Relaxed structures: TaSnSe2

In TaSnSe2, a fraction x of the Ta atoms was replaced by Nb. Every composition used one cell of 12 atoms with 3 of these sites, and the atoms and the lattice relaxed.

TaSnSe2 (P-6m2), relaxed in N12 (VASP):
{"group": "P-6m2", "cell": {"a": 3.365, "c": 9.248}, "sites": [["Se", "2g", 0, 0, 0.3196], ["Sn", "1a", 0, 0, 0], ["Ta", "1d", "1/3", "2/3", 0.5]]}

TaSnSe2 (P-6m2), relaxed in HSE12s (our DFT code):
{"group": "P-6m2", "cell": {"a": 3.418, "c": 9.23}, "sites": [["Se", "2g", 0, 0, 0.3205], ["Sn", "1a", 0, 0, 0], ["Ta", "1f", "2/3", "1/3", 0.5]]}

Ta2NbSn3Se6 (P-62m), relaxed in PBEsol (our DFT code):
{"group": "P-62m", "cell": {"a": 5.878, "c": 9.178}, "sites": [["Nb", "1b", 0, 0, 0.5], ["Se", "6i", 0, 0.3342, 0.3181], ["Sn", "3f", 0, 0.3366, 0], ["Ta", "2d", "1/3", "2/3", 0.5]]}

Ta2NbSn3Se6 (P-62m), relaxed in N12 (VASP):
{"group": "P-62m", "cell": {"a": 5.837, "c": 9.23}, "sites": [["Nb", "1b", 0, 0, 0.5], ["Se", "6i", 0, 0.3343, 0.3193], ["Sn", "3f", 0, 0.3413, 0], ["Ta", "2d", "1/3", "2/3", 0.5]]}

Ta2NbSn3Se6 (P-62m), relaxed in LDA (GPAW):
{"group": "P-62m", "cell": {"a": 5.833, "c": 9.083}, "sites": [["Nb", "1b", 0, 0, 0.5], ["Se", "6i", 0, 0.334, 0.3175], ["Sn", "3f", 0, 0.3418, 0], ["Ta", "2d", "1/3", "2/3", 0.5]]}

Ta2NbSn3Se6 (P-62m), relaxed in HSE06 (our DFT code):
{"group": "P-62m", "cell": {"a": 5.934, "c": 9.22}, "sites": [["Nb", "1b", 0, 0, 0.5], ["Se", "6i", 0, 0.3343, 0.3203], ["Sn", "3f", 0, 0.3473, 0], ["Ta", "2d", "1/3", "2/3", 0.5]]}

Ta2NbSn3Se6 (P-62m), relaxed in HSE12s (our DFT code):
{"group": "P-62m", "cell": {"a": 5.934, "c": 9.205}, "sites": [["Nb", "1b", 0, 0, 0.5], ["Se", "6i", 0, 0.3343, 0.3206], ["Sn", "3f", 0, 0.3473, 0], ["Ta", "2d", "1/3", "2/3", 0.5]]}

TaNb2Sn3Se6 (P-62m), relaxed in PBEsol (our DFT code):
{"group": "P-62m", "cell": {"a": 5.883, "c": 9.16}, "sites": [["Nb", "2d", "1/3", "2/3", 0.5], ["Se", "6i", 0, 0.3325, 0.3179], ["Sn", "3f", 0, 0.3307, 0], ["Ta", "1b", 0, 0, 0.5]]}

NbSnSe2 (P-6m2), relaxed in r2SCAN (our DFT code):
{"group": "P-6m2", "cell": {"a": 3.452, "c": 9.195}, "sites": [["Nb", "1d", "1/3", "2/3", 0.5], ["Se", "2g", 0, 0, 0.3193], ["Sn", "1a", 0, 0, 0]]}

NbSnSe2 (P-6m2), relaxed in PBEsol (our DFT code):
{"group": "P-6m2", "cell": {"a": 3.399, "c": 9.143}, "sites": [["Nb", "1f", "2/3", "1/3", 0.5], ["Se", "2g", 0, 0, 0.3177], ["Sn", "1a", 0, 0, 0]]}

NbSnSe2 (P-6m2), relaxed in N12 (VASP):
{"group": "P-6m2", "cell": {"a": 3.375, "c": 9.189}, "sites": [["Nb", "1d", "1/3", "2/3", 0.5], ["Se", "2g", 0, 0, 0.3186], ["Sn", "1a", 0, 0, 0]]}

NbSnSe2 (P-6m2), relaxed in HSE06 (our DFT code):
{"group": "P-6m2", "cell": {"a": 3.426, "c": 9.174}, "sites": [["Nb", "1d", "1/3", "2/3", 0.5], ["Se", "2g", 0, 0, 0.3195], ["Sn", "1a", 0, 0, 0]]}
